Relaxed surfaces of FeZnRh2 (I4/mmm)

Miller indices refer to the conventional cell with roughly a = 4.2 Å, c = 11.9 Å. A slab's termination, or an adsorbate's site, needn't be the most stable one. Unless it was free, the lattice is the bulk crystal's, which may come from another functional.

A (100) slab (10 Fe, 20 Rh and 10 Zn atoms, net moment 47.3 μB), relaxed in r2SCAN:
40
Lattice="4.2258 0 0 0 11.9099 0 0 0 22.7915" pbc="T T F"
Zn 0 4.457 7.075
Zn 0 7.452 7.075
Rh 2.113 0 7.242
Fe 0 1.502 7.247
Rh 2.113 2.972 7.228
Rh 2.113 8.937 7.228
Fe 0 10.408 7.247
Rh 2.113 5.955 7.26
Rh 0 5.955 9.245
Rh 0 0 9.282
Zn 2.113 1.492 9.313
Rh 0 2.994 9.275
Fe 2.113 4.458 9.272
Fe 2.113 7.452 9.272
Rh 0 8.915 9.275
Zn 2.113 10.418 9.313
Rh 2.113 0 11.396
Fe 0 1.533 11.396
Rh 2.113 2.997 11.396
Zn 0 4.498 11.396
Rh 2.113 5.955 11.396
Zn 0 7.412 11.396
Rh 2.113 8.913 11.396
Fe 0 10.377 11.396
Rh 0 0 13.509
Zn 2.113 1.492 13.478
Rh 0 2.994 13.516
Fe 2.113 4.458 13.52
Rh 0 5.955 13.547
Fe 2.113 7.452 13.52
Rh 0 8.915 13.516
Zn 2.113 10.418 13.478
Fe 0 1.502 15.545
Rh 2.113 5.955 15.532
Fe 0 10.408 15.545
Rh 2.113 0 15.55
Rh 2.113 2.972 15.563
Rh 2.113 8.937 15.563
Zn 0 4.457 15.716
Zn 0 7.452 15.716

A (114) slab (10 Fe, 20 Rh and 10 Zn atoms, net moment 47.4 μB), relaxed in r2SCAN:
40
Lattice="5.9761 0 0 2.9881 8.4365 0 0 0 22.8018" pbc="T T F"
Zn 2.988 3.12 7.056
Zn 2.988 7.373 7.081
Rh 4.455 5.238 7.243
Rh 7.497 5.238 7.243
Fe 5.976 7.308 7.247
Rh 1.522 1.021 7.256
Rh 4.454 1.021 7.256
Fe 5.976 3.167 7.281
Fe 2.988 1.037 9.297
Zn 5.976 1.023 9.298
Rh 1.514 3.13 9.282
Rh 4.462 3.13 9.282
Fe 2.988 5.229 9.286
Zn 5.976 5.246 9.3
Rh 4.463 7.348 9.28
Rh 7.489 7.348 9.28
Rh 1.491 1.013 11.401
Rh 4.485 1.013 11.401
Zn 2.988 3.126 11.428
Fe 5.976 3.112 11.367
Rh 4.482 5.232 11.401
Rh 7.47 5.232 11.401
Zn 5.976 7.337 11.374
Fe 2.988 7.351 11.435
Fe 2.988 0.99 13.504
Zn 5.976 1.004 13.504
Rh 1.475 3.115 13.521
Rh 4.501 3.115 13.521
Zn 2.988 5.217 13.502
Fe 5.976 5.235 13.515
Rh 4.502 7.334 13.52
Rh 7.45 7.334 13.52
Rh 1.522 1.006 15.545
Rh 4.454 1.006 15.545
Fe 2.988 7.296 15.521
Fe 2.988 3.155 15.555
Rh 4.509 5.226 15.558
Rh 7.443 5.226 15.558
Zn 5.976 3.09 15.72
Zn 5.976 7.343 15.746

A (101) slab (12 Fe, 24 Rh and 12 Zn atoms, net moment 56.8 μB), relaxed in r2SCAN:
48
Lattice="6.6626 0 0 2.6802 8.0153 0 0 0 26.2875" pbc="T T F"
Rh 3.348 7.792 7.439
Zn 2.699 1.385 7.698
Zn 4.01 5.279 7.688
Rh 4.699 2.878 8.24
Rh 5.968 6.918 8.213
Fe 5.271 0.438 8.716
Fe 6.663 4.476 8.713
Rh 7.329 2.03 9.12
Rh 8.65 5.997 9.092
Fe 2.653 3.569 9.576
Fe 4.036 7.561 9.727
Rh 3.32 1.13 10.181
Rh 4.673 5.109 10.159
Zn 5.353 2.667 10.676
Zn 6.679 6.676 10.662
Rh 7.343 4.229 11.138
Rh 5.983 0.226 11.162
Zn 2.655 5.799 11.615
Zn 1.316 1.785 11.658
Rh 3.32 3.35 12.115
Rh 4.673 7.345 12.174
Fe 5.318 4.901 12.628
Fe 3.963 0.907 12.652
Rh 5.993 2.452 13.144
Rh 7.333 6.46 13.144
Fe 1.359 3.996 13.635
Fe 0.005 0.003 13.66
Rh 3.33 5.574 14.114
Rh 2.003 1.554 14.172
Zn 4.006 3.119 14.63
Zn 5.348 7.121 14.673
Rh 4.642 0.675 15.149
Rh 6.002 4.678 15.126
Zn 6.633 2.236 15.611
Zn 7.986 6.243 15.625
Rh 2.003 3.774 16.107
Rh 3.33 7.81 16.129
Fe 3.967 5.358 16.56
Fe 2.669 1.334 16.712
Rh 4.656 2.874 17.167
Rh 6.015 6.922 17.195
Fe 5.322 0.428 17.575
Fe 6.714 4.466 17.572
Rh 7.286 2.026 18.047
Rh 2.035 6.001 18.075
Zn 2.623 3.519 18.589
Zn 3.993 7.64 18.6
Rh 4.655 5.127 18.848

A (116) slab (14 Fe, 28 Rh and 14 Zn atoms, net moment 66.2 μB), relaxed in r2SCAN with the first 20 atoms held:
56
Lattice="5.9761 0 0 0 10.7619 0 0 0 25.5075" pbc="T T F"
Zn 0 9.092 10.883
Fe 2.988 9.107 10.905
Rh 1.494 0.403 11.304
Rh 4.482 0.403 11.304
Zn 0 2.476 11.724
Fe 2.988 2.461 11.702
Rh 1.494 4.54 12.13
Rh 4.482 4.54 12.13
Zn 2.988 6.603 12.537
Fe 0 6.618 12.558
Rh 1.494 8.676 12.957
Rh 4.482 8.676 12.957
Fe 0 10.734 13.355
Zn 2.988 10.749 13.377
Rh 1.494 2.051 13.784
Rh 4.482 2.051 13.784
Zn 0 4.114 14.19
Fe 2.988 4.129 14.212
Rh 1.494 6.187 14.61
Rh 4.482 6.187 14.61
Rh 1.465 1.27 7.322
Rh 4.512 1.27 7.322
Zn 0 3.336 7.484
Fe 2.988 3.276 7.702
Rh 1.477 5.366 8.061
Rh 4.499 5.366 8.061
Zn 0 7.486 8.326
Fe 2.988 7.414 8.467
Rh 1.523 9.498 8.834
Rh 4.453 9.498 8.834
Fe 0 0.819 9.255
Zn 2.988 0.796 9.258
Rh 1.483 2.894 9.658
Rh 4.493 2.894 9.658
Fe 0 4.952 10.052
Zn 2.988 4.965 10.078
Rh 1.484 7.032 10.468
Rh 4.492 7.032 10.468
Fe 2.988 8.238 15
Zn 0 8.262 15.013
Rh 1.478 10.325 15.442
Rh 4.498 10.325 15.442
Zn 2.988 1.64 15.823
Fe 0 1.651 15.834
Rh 1.493 3.76 16.304
Rh 4.483 3.76 16.304
Fe 0 5.809 16.609
Zn 2.988 5.785 16.808
Rh 1.524 7.878 17.017
Rh 4.452 7.878 17.017
Fe 2.988 9.955 17.447
Zn 0 9.849 17.602
Rh 1.461 1.205 17.837
Rh 4.515 1.205 17.837
Fe 2.988 3.116 18.168
Zn 0 3.24 18.294
